Relaxed crystal structures

RbAuI2Br2 (P21/c), relaxed in r2SCAN+rVV10:
{"group": "P2_1/c", "cell": {"a": 7.463, "b": 6.37, "c": 10.418, "beta": 120.15}, "sites": [["Rb", "2a", 0, 0, 0], ["Au", "2d", 0.5, 0, 0.5], ["I", "4e", 0.452, 0.1776, 0.8227], ["Br", "4e", 0.1208, 0.5329, 0.8769]]}

CsAuI2Br (I4/mmm), relaxed in r2SCAN+rVV10:
{"group": "I4/mmm", "cell": {"a": 8.153, "c": 11.45}, "sites": [["Cs", "4d", 0, 0.5, 0.25], ["Au", "2a", 0, 0, 0], ["Au", "2b", 0, 0, 0.5], ["I", "8h", 0.2324, 0.2324, 0], ["Br", "4e", 0, 0, 0.2854]]}

Tl2IBr (P4/mmm), relaxed in r2SCAN+rVV10:
{"group": "P4/mmm", "cell": {"a": 4.074, "c": 8.106}, "sites": [["Tl", "2h", 0.5, 0.5, 0.2354], ["Br", "1a", 0, 0, 0], ["I", "1b", 0, 0, 0.5]]}

In2IBr (P4/mmm), relaxed in r2SCAN+rVV10:
{"group": "P4/mmm", "cell": {"a": 4.057, "c": 8.025}, "sites": [["In", "2h", 0.5, 0.5, 0.2343], ["Br", "1a", 0, 0, 0], ["I", "1b", 0, 0, 0.5]]}

CsAuIBr2 (I4/mmm), relaxed in r2SCAN+rVV10:
{"group": "I4/mmm", "cell": {"a": 7.807, "c": 11.811}, "sites": [["Cs", "4d", 0, 0.5, 0.25], ["Au", "2a", 0, 0, 0], ["Au", "2b", 0, 0, 0.5], ["Br", "8h", 0.2261, 0.2261, 0], ["I", "4e", 0, 0, 0.2802]]}

In2IBr (Pmmn), relaxed in r2SCAN+rVV10:
{"group": "Pmmn", "origin": 2, "cell": {"a": 4.632, "b": 4.686, "c": 12.376}, "sites": [["In", "2a", 0.25, 0.25, 0.1591], ["I", "2a", 0.25, 0.25, 0.8958], ["In", "2b", 0.25, 0.75, 0.639], ["Br", "2b", 0.25, 0.75, 0.4019]]}

In2IBr (Pmmn), relaxed in r2SCAN:
{"group": "Pmmn", "origin": 2, "cell": {"a": 4.713, "b": 4.745, "c": 12.586}, "sites": [["In", "2a", 0.25, 0.25, 0.1552], ["I", "2a", 0.25, 0.25, 0.8956], ["In", "2b", 0.25, 0.75, 0.6359], ["Br", "2b", 0.25, 0.75, 0.4025]]}

TlIn3I2Br2 (Pmm2), relaxed in r2SCAN+rVV10:
{"group": "Pmm2", "cell": {"a": 4.709, "b": 4.647, "c": 12.468}, "sites": [["In", "1a", 0, 0, 0.16], ["I", "1a", 0, 0, 0.8886], ["In", "1d", 0.5, 0.5, 0.8461], ["I", "1d", 0.5, 0.5, 0.0989], ["Tl", "1b", 0, 0.5, 0.6369], ["Br", "1b", 0, 0.5, 0.3884], ["In", "1c", 0.5, 0, 0.3596], ["Br", "1c", 0.5, 0, 0.5917]]}

TlIn3I2Br2 (P21/m), relaxed in r2SCAN+rVV10:
{"group": "P2_1/m", "cell": {"a": 9.44, "b": 4.638, "c": 12.461, "beta": 90.13}, "sites": [["In", "2e", 0.1154, 0.25, 0.1613], ["In", "2e", 0.6312, 0.25, 0.1522], ["I", "2e", 0.124, 0.25, 0.8996], ["I", "2e", 0.6264, 0.25, 0.8908], ["Tl", "2e", 0.3777, 0.25, 0.3588], ["In", "2e", 0.8701, 0.25, 0.3642], ["Br", "2e", 0.3692, 0.25, 0.6063], ["Br", "2e", 0.8771, 0.25, 0.5976]]}
